Relaxed structures: Re(0001) on HfO2(001) (baddeleyite structure)

The metal film is strained to fit the substrate, and the learned potential PET-MAD placed it. DFT then relaxed the substrate's upper half and the film's two nearest planes, with the rest of the film rigid.

The substrate's slab alone (32 Hf and 64 O atoms), relaxed in r2SCAN+rVV10:
96
Lattice="10.1846 0 0 0 10.3677 0 0 0 29.2204" pbc="T T F"
O 1.488 1.514 5.5
O 6.58 1.514 5.5
O 1.488 6.698 5.5
O 6.58 6.698 5.5
O 3.795 4.166 5.854
O 8.887 4.166 5.854
O 3.795 9.35 5.854
O 8.887 9.35 5.854
Hf 0.268 0.239 6.414
Hf 5.36 0.239 6.414
Hf 0.268 5.423 6.414
Hf 5.36 5.423 6.414
Hf 2.623 2.763 6.657
Hf 7.715 2.763 6.657
Hf 2.623 7.946 6.657
Hf 7.715 7.946 6.657
O 4.128 1.546 7.155
O 9.22 1.546 7.155
O 4.128 6.729 7.155
O 9.22 6.729 7.155
O 1.038 3.871 7.583
O 6.131 3.871 7.583
O 1.038 9.055 7.583
O 6.131 9.055 7.583
O 1.408 1.202 8.057
O 6.501 1.202 8.057
O 1.408 6.386 8.057
O 6.501 6.386 8.057
O 3.356 3.508 8.587
O 8.449 3.508 8.587
O 3.356 8.692 8.587
O 8.449 8.692 8.587
Hf 5.029 2.372 8.974
Hf 10.122 2.372 8.974
Hf 5.029 7.555 8.974
Hf 10.122 7.555 8.974
Hf 2.172 4.947 9.362
Hf 7.265 4.947 9.362
Hf 2.172 10.131 9.362
Hf 7.265 10.131 9.362
O 3.828 0.927 9.732
O 8.92 0.927 9.732
O 3.828 6.111 9.732
O 8.92 6.111 9.732
O 0.587 3.844 10.377
O 5.68 3.844 10.377
O 0.587 9.028 10.377
O 5.68 9.028 10.377
O 1.056 1.32 10.68
O 6.148 1.32 10.68
O 1.056 6.504 10.68
O 6.148 6.504 10.68
O 2.944 4.243 11.218
O 8.037 4.243 11.218
O 2.945 9.427 11.218
O 8.037 9.427 11.218
Hf 4.582 0.235 11.625
Hf 9.674 0.235 11.625
Hf 4.582 5.419 11.625
Hf 9.674 5.419 11.625
Hf 1.735 2.82 12.008
Hf 6.827 2.82 12.008
Hf 1.735 8.004 12.008
Hf 6.827 8.004 12.008
O 3.397 1.668 12.402
O 8.49 1.668 12.402
O 3.397 6.852 12.402
O 8.49 6.852 12.402
O 0.267 3.987 12.916
O 5.359 3.987 12.916
O 0.267 9.171 12.916
O 5.359 9.171 12.916
O 0.622 1.32 13.426
O 5.715 1.32 13.426
O 0.622 6.504 13.426
O 5.715 6.504 13.426
O 2.643 3.656 13.817
O 7.735 3.656 13.817
O 2.643 8.84 13.817
O 7.735 8.84 13.817
Hf 4.135 2.424 14.332
Hf 9.227 2.424 14.332
Hf 4.135 7.608 14.332
Hf 9.227 7.608 14.332
Hf 1.404 4.953 14.572
Hf 6.496 4.953 14.572
Hf 1.404 10.137 14.572
Hf 6.496 10.137 14.572
O 2.962 1.029 15.141
O 8.054 1.029 15.141
O 2.962 6.213 15.141
O 8.054 6.213 15.141
O 0.181 3.678 15.48
O 5.274 3.678 15.48
O 0.181 8.862 15.48
O 5.274 8.862 15.48

The strained film alone (60 Re atoms), relaxed in r2SCAN+rVV10:
60
Lattice="10.1846 0 0 0 10.3677 0 0 0 29.2204" pbc="T T F"
Re 2.9 0.218 17.826
Re 0.184 0.91 17.826
Re 7.653 1.601 17.826
Re 4.937 2.292 17.826
Re 2.221 2.983 17.826
Re 9.69 3.674 17.826
Re 6.974 4.366 17.826
Re 4.258 5.057 17.826
Re 1.542 5.748 17.826
Re 9.011 6.439 17.826
Re 6.295 7.13 17.826
Re 3.579 7.821 17.826
Re 0.863 8.513 17.826
Re 8.332 9.204 17.826
Re 5.616 9.895 17.826
Re 8.788 0.44 19.864
Re 6.072 1.131 19.864
Re 3.356 1.823 19.864
Re 0.64 2.514 19.864
Re 8.109 3.205 19.864
Re 5.393 3.896 19.864
Re 2.677 4.587 19.864
Re 10.146 5.279 19.864
Re 7.43 5.97 19.864
Re 4.714 6.661 19.864
Re 1.998 7.352 19.864
Re 9.467 8.043 19.864
Re 6.751 8.735 19.864
Re 4.035 9.426 19.864
Re 1.319 10.117 19.864
Re 2.866 0.263 22.094
Re 0.15 0.954 22.094
Re 7.619 1.645 22.094
Re 4.903 2.336 22.094
Re 2.187 3.027 22.094
Re 9.656 3.719 22.094
Re 6.94 4.41 22.094
Re 4.224 5.101 22.094
Re 1.508 5.792 22.094
Re 8.977 6.483 22.094
Re 6.261 7.174 22.094
Re 3.545 7.866 22.094
Re 0.829 8.557 22.094
Re 8.298 9.248 22.094
Re 5.582 9.939 22.094
Re 8.75 0.493 24.319
Re 6.035 1.184 24.319
Re 3.319 1.876 24.319
Re 0.603 2.567 24.319
Re 8.071 3.258 24.319
Re 5.356 3.949 24.319
Re 2.64 4.64 24.319
Re 10.108 5.332 24.319
Re 7.393 6.023 24.319
Re 4.677 6.714 24.319
Re 1.961 7.405 24.319
Re 9.429 8.096 24.319
Re 6.714 8.787 24.319
Re 3.998 9.479 24.319
Re 1.282 10.17 24.319
